Relaxed structures: In0.875Ga0.125As/AlAs0.6875Sb0.3125 on In0.375Al0.625As(001)

Each layer is strained to the substrate's lattice, and an alloy is one quasirandom cell.

A superlattice of the two layers (Al24As42Ga3In21Sb6), relaxed in r2SCAN:
96
Lattice="8.235 0 0 0 8.235 0 0 0 36.2061" pbc="T T T"
In 0.003 0 0.692
Ga 4.09 4.12 0.729
In 4.114 8.222 0.677
In 0.03 4.111 0.758
As 6.074 4.116 2.193
As 2.062 0.009 2.29
As 6.173 -0.001 2.269
As 2.165 4.107 2.259
In 6.154 2.078 3.84
In 6.157 6.156 3.833
In 2.08 2.064 3.902
In 2.075 6.17 3.859
As 8.224 6.17 5.427
As 4.146 2.055 5.499
As 8.206 2.064 5.464
As 4.126 6.179 5.456
In 4.145 4.138 7.065
In 8.206 4.136 7.055
In 4.144 8.213 7.074
In 8.203 8.215 7.066
As 2.065 0.003 8.632
As 2.057 4.117 8.607
As 6.177 4.216 8.71
As 6.163 8.135 8.733
In 2.085 2.075 10.216
In 6.157 2.07 10.21
In 2.079 6.163 10.21
Ga 6.159 6.163 10.215
As 8.137 6.183 11.664
As 0 2.048 11.761
As 4.216 6.094 11.752
As 4.126 2.147 11.852
Ga 4.155 4.143 13.281
In 8.203 4.141 13.289
In 4.138 8.212 13.319
In 8.215 8.207 13.319
As 2.16 4.149 14.723
As 6.078 4.126 14.82
As 2.058 8.216 14.891
As 6.176 8.231 14.938
In 2.082 2.124 16.385
In 2.079 6.118 16.433
In 6.155 2.093 16.474
In 6.156 6.147 16.487
As 0.033 2.111 18.036
As 4.083 2.094 18.076
As 0.024 6.131 18.055
As 4.093 6.144 18.094
Al 0.097 0.005 19.341
Al 4.017 0.004 19.377
Al 0.011 4.118 19.487
Al 4.105 4.116 19.498
As 2.051 8.234 20.839
Sb 6.181 0.001 20.858
As 2.058 4.122 20.897
As 6.175 4.12 20.889
Al 2.056 2.04 22.251
Al 2.064 6.198 22.267
Al 6.176 2.15 22.362
Al 6.169 6.087 22.374
As 0.034 2.053 23.685
As 4.08 2.054 23.69
As 0.034 6.184 23.692
As 4.081 6.184 23.734
Al 0.105 4.116 25.038
Al 0.009 0.005 25.098
Al 4.108 0.027 25.135
Al 4.004 4.094 25.078
As 2.038 0.023 26.526
As 6.198 0.035 26.517
As 2.032 4.09 26.534
Sb 6.193 4.098 26.551
Al 2.047 6.166 27.869
Al 1.966 2.063 27.97
Al 6.183 6.302 27.985
Al 6.29 1.95 28.086
As 0.05 2.046 29.549
Sb 4.089 2.051 29.529
Sb 4.075 6.174 29.53
Sb 0.039 6.187 29.551
Al 0.128 0.099 31.067
Al 0.008 4.019 31.067
Al 3.974 8.233 31.127
Al 4.12 4.107 31.156
As 2.043 4.096 32.511
As 6.2 4.091 32.509
As 2.047 0.016 32.623
Sb 6.172 0.01 32.556
Al 2.052 6.131 33.944
Al 2.075 2.099 33.978
Al 6.157 2.173 34.045
Al 6.182 6.048 34.012
As 0.017 2.087 35.327
As 0.019 6.14 35.329
As 4.098 2.178 35.415
As 4.098 6.048 35.375
